Relaxed structures: P63/mmc La(0001) on R3m InGaZnO4(11-20)

12 cells of La(0001) on 3 of InGaZnO4(11-20), with [1-210] along [4-40-1]; the film is strained by +2.1% and −1.2% in the plane and −0.5% along its normal. The learned potential PET-MAD placed the film on the substrate, for up to three pairs of terminations. DFT then relaxed up to 6 Å on each side of the interface, with the rest of the substrate held and the rest of the film rigid, and the same atoms of each slab alone.

The strained slab of P63/mmc La(0001) alone (La48), relaxed in r2SCAN+rVV10:
48
Lattice="7.6439 8.5737 0 -9.5549 8.5737 0 0 0 22.4" pbc="T T F"
La 1.839 3.007 6.839
La -1.822 3.722 6.837
La 4.391 5.866 6.829
La 0.727 6.582 6.836
La -2.939 7.296 6.841
La -6.597 8.01 6.835
La 6.936 8.729 6.838
La 3.272 9.438 6.843
La -0.389 10.154 6.837
La -4.054 10.872 6.841
La 2.159 13.013 6.837
La -1.508 13.724 6.838
La -0.246 2.329 9.677
La 2.301 5.188 9.684
La -1.361 5.901 9.68
La -5.024 6.616 9.679
La 4.851 8.046 9.684
La 1.189 8.758 9.678
La -2.475 9.473 9.681
La -6.136 10.189 9.682
La 3.737 11.614 9.681
La 0.073 12.333 9.68
La -3.589 13.044 9.677
La -1.043 15.903 9.682
La 1.567 3.298 12.758
La -2.096 4.013 12.758
La 4.115 6.156 12.758
La 0.452 6.871 12.758
La -3.21 7.585 12.758
La -6.873 8.3 12.758
La 6.663 9.014 12.758
La 3 9.729 12.758
La -0.662 10.443 12.758
La -4.325 11.158 12.758
La 1.886 13.301 12.758
La -1.777 14.015 12.758
La 0.027 4.697 15.517
La -3.636 5.411 15.517
La 2.575 7.554 15.517
La -1.088 8.269 15.517
La -4.75 8.983 15.517
La -8.413 9.698 15.517
La 5.123 10.412 15.517
La 1.46 11.127 15.517
La -2.203 11.841 15.517
La -5.865 12.556 15.517
La 0.345 14.699 15.517
La -3.317 15.414 15.517
